Relaxed point defects in MgHf2O5 (Cmcm)

Each is one defect in a periodic cell, named by the atoms that it adds and removes. Nearby atoms may have rearranged, and its site needn't be the most stable one. Unless it was free, the lattice is the bulk crystal's, which may come from another functional.

O in place of one Hf atom (Hf19Mg10O51, charge -6), loosely relaxed in r2SCAN:
80
Lattice="0 -10.297 0 0 0 10.4069 -9.8821 -5.1485 0" pbc="T T T"
Hf -1.825 -6.668 0.489
O -5.921 -12.284 0.624
O -7.895 -7.167 0.593
Hf -5.916 -6.586 0.65
Hf -7.934 -11.782 0.714
Hf -3.961 -11.736 0.704
O -3.979 -7.2 0.652
Hf -9.864 -6.565 0.702
O -1.971 -2.039 0.742
O -9.807 -12.414 1.044
O -7.956 -9.822 1.138
O -1.742 -4.759 1.119
O -9.764 -15.019 1.191
O -4.129 -9.824 1.173
O -5.848 -4.681 1.154
Mg -3.928 -8.319 2.543
O -9.772 -7.61 2.535
O -2.062 -7.493 2.54
Mg -1.876 -3.317 2.537
O -4.021 -2.341 2.535
O -7.681 -12.652 2.594
Mg -7.869 -8.453 2.599
O -5.979 -7.458 2.558
Mg -5.865 -3.237 2.573
Mg -0.06 -8.423 2.665
O -0.004 -9.867 3.93
O -7.488 -9.846 4.002
O -3.89 -9.722 3.978
O -5.841 -4.614 3.995
O -2.208 -4.621 3.99
O -9.837 -11.993 4.124
O -1.982 -2.008 4.117
Hf -3.882 -11.654 4.425
O -3.978 -7.093 4.412
Hf -0.002 -1.369 4.411
O -5.804 -12.238 4.47
Hf -7.888 -11.795 4.502
O -7.868 -7.08 4.515
Hf -5.909 -6.511 4.49
Hf -1.893 -6.526 4.477
O -9.756 -8.778 5.228
Hf -7.89 -8.919 5.786
Hf -1.799 -3.534 5.789
O -3.834 -3.005 5.815
O -7.674 -13.286 5.857
Hf -3.869 -8.78 5.859
O -5.888 -8.231 5.907
Hf -5.851 -3.638 5.879
O -2.09 -7.98 5.95
O -0.684 -1.519 6.247
O -3.859 -10.724 6.323
O -1.754 -5.45 6.342
O -8.071 -10.778 6.373
O -5.886 -5.604 6.356
O -9.598 -13.776 7.707
Mg -8.462 -12.174 7.731
Mg -3.839 -12.187 7.695
O -7.994 -8.001 7.73
Mg -5.949 -7.065 7.746
Mg -1.9 -6.856 7.72
O -5.633 -13.225 7.819
O -4.02 -7.996 7.835
O -2.05 -2.98 7.858
Mg -0.088 -1.989 7.971
O -3.919 -10.855 9.194
O -7.757 -10.844 9.189
O -0.474 -6.724 9.164
O -6.033 -5.664 9.189
O -2.678 -5.629 9.231
O -0.117 -0.596 9.264
Hf -0.009 -8.846 9.559
Hf -7.933 -8.953 9.656
Hf -3.981 -8.928 9.674
O -5.98 -8.326 9.66
Hf -2.075 -3.839 9.709
Hf -5.934 -3.73 9.661
O -0.027 -3.272 9.656
O -7.869 -13.475 9.813
O -2.047 -8.594 9.913
O -3.958 -3.182 9.892

O in place of one Hf atom (Hf19Mg10O51, charge -5, atomic moments summing to 0.8 μB), loosely relaxed in r2SCAN:
80
Lattice="0 -10.297 0 0 0 10.4069 -9.8821 -5.1485 0" pbc="T T T"
O -5.907 -12.24 0.643
O -7.923 -7.102 0.593
Hf -7.915 -11.73 0.709
Hf -3.95 -11.714 0.698
O -4.003 -7.165 0.672
Hf -5.951 -6.558 0.669
Hf -1.968 -6.646 0.716
O -0.002 -7.098 0.756
O -1.984 -2.04 0.766
Hf -0.01 -1.379 0.763
O -9.772 -14.924 1.141
O -7.926 -9.771 1.156
O -4.032 -9.794 1.168
O -5.86 -4.657 1.166
O -1.946 -4.722 1.212
O -4.017 -2.329 2.533
O -7.798 -12.665 2.559
Mg -7.9 -8.413 2.623
Mg -0.002 -8.379 2.647
Mg -3.979 -8.34 2.59
O -9.814 -7.587 2.568
O -2.069 -7.528 2.578
O -5.991 -7.45 2.566
Mg -1.988 -3.274 2.589
Mg -5.898 -3.208 2.58
O -0.03 -9.875 3.864
O -7.548 -9.8 3.997
O -3.951 -9.733 3.997
O -5.874 -4.616 3.989
O -2.233 -4.609 4.025
O -9.874 -11.942 4.102
O -2.021 -2.009 4.181
O -5.847 -12.247 4.397
O -3.992 -7.098 4.417
Hf -7.919 -11.747 4.474
Hf -3.924 -11.656 4.452
O -7.895 -7.078 4.532
Hf -5.932 -6.511 4.504
Hf -1.924 -6.509 4.541
Hf -0.032 -1.345 4.452
O -9.784 -8.792 5.393
O -7.738 -13.297 5.75
Hf -7.884 -8.921 5.827
Hf -5.906 -3.64 5.848
Hf -1.848 -3.536 5.829
Hf -3.891 -8.788 5.87
O -5.899 -8.205 5.936
O -2.082 -8.047 5.935
O -3.912 -2.994 5.883
O -3.92 -10.723 6.345
O -0.727 -1.445 6.272
O -7.889 -10.795 6.366
O -5.901 -5.581 6.36
O -1.905 -5.468 6.358
Mg -8.089 -12.373 7.625
Mg -3.898 -12.19 7.733
Mg -1.931 -6.936 7.677
O -8.931 -14.395 7.805
O -5.87 -13.125 7.818
O -8.001 -7.966 7.766
O -3.997 -7.931 7.836
Mg -5.954 -7.035 7.75
O -2.054 -2.988 7.882
Mg -0.086 -1.945 7.967
O -0.091 -7.339 8.235
O -7.808 -10.833 9.213
O -3.91 -10.81 9.197
O -5.971 -5.643 9.199
O -2.18 -5.698 9.261
O -0.301 -0.619 9.326
Hf -9.836 -14.057 9.546
Hf -7.923 -8.935 9.666
Hf -3.949 -8.884 9.668
O -5.964 -8.313 9.681
Hf -2.018 -3.806 9.745
Hf -5.949 -3.713 9.681
O -0.024 -3.258 9.728
O -2.004 -8.402 9.82
O -3.961 -3.172 9.801
O -7.859 -13.487 9.969

Mg in place of one O atom (Hf20Mg11O49, charge +2), loosely relaxed in r2SCAN:
80
Lattice="0 -10.297 0 0 0 10.4069 -9.8821 -5.1485 0" pbc="T T T"
O -5.931 -12.31 0.718
Hf -7.919 -11.742 0.683
Hf -3.945 -11.688 0.672
O -7.923 -7.21 0.692
O -0.03 -7.216 0.726
O -3.981 -7.123 0.653
Hf -5.954 -6.605 0.658
Hf -2.017 -6.55 0.672
O -1.98 -1.986 0.661
Hf -0.005 -1.492 0.682
O -3.969 -9.781 1.148
O -1.995 -4.641 1.145
O -7.946 -9.841 1.154
O -6.228 -4.671 1.233
O -7.91 -12.815 2.581
Mg -7.915 -8.442 2.574
Mg -3.98 -8.383 2.577
Mg -0.205 -8.273 2.601
O -5.947 -7.466 2.58
O -2.055 -7.466 2.584
Mg -7.904 -4.636 2.572
Mg -1.994 -3.242 2.573
Mg -5.772 -3.117 2.585
O -3.917 -2.332 2.58
O -0.021 -2.333 2.587
O -9.583 -14.948 3.929
O -6.276 -4.665 3.925
O -7.918 -9.821 4.002
O -3.956 -9.774 4.008
O -2.017 -4.62 4.01
O -5.934 -12.31 4.44
O -0.031 -7.154 4.434
Hf -7.921 -11.72 4.481
Hf -3.949 -11.682 4.486
O -7.926 -7.168 4.47
O -3.98 -7.112 4.506
Hf -5.953 -6.594 4.497
Hf -2.017 -6.527 4.489
O -1.985 -1.961 4.507
Hf -0.013 -1.441 4.496
O -1.981 -8.308 5.839
O -3.989 -3.163 5.839
O -7.925 -13.415 5.896
Hf -7.925 -8.895 5.895
Hf -3.967 -8.88 5.892
Hf -0.008 -8.86 5.88
O -5.951 -8.294 5.868
Hf -5.961 -3.716 5.888
Hf -2.002 -3.725 5.894
O -0.015 -3.141 5.867
O -7.923 -10.812 6.346
O -5.892 -5.628 6.327
O -0.07 -0.475 6.336
O -3.992 -10.796 6.358
O -1.977 -5.642 6.36
O -5.954 -13.143 7.785
Mg -7.912 -12.206 7.773
Mg -3.97 -12.198 7.778
O -7.917 -7.961 7.781
O -3.958 -7.952 7.78
O -0.016 -7.987 7.778
Mg -5.923 -7.036 7.777
Mg -2.014 -7.043 7.778
O -2.019 -2.799 7.783
Mg -0.036 -1.879 7.799
O -7.919 -10.835 9.219
O -3.977 -10.807 9.205
O -1.979 -5.655 9.206
O -5.9 -5.64 9.233
O -0.039 -0.473 9.297
O -7.927 -13.437 9.683
Hf -7.922 -8.915 9.66
Hf -3.968 -8.892 9.668
Hf -0.015 -8.849 9.658
O -5.951 -8.311 9.691
O -1.988 -8.31 9.709
Hf -5.959 -3.73 9.682
Hf -2.004 -3.74 9.665
O -3.986 -3.175 9.727
O -0.014 -3.146 9.661
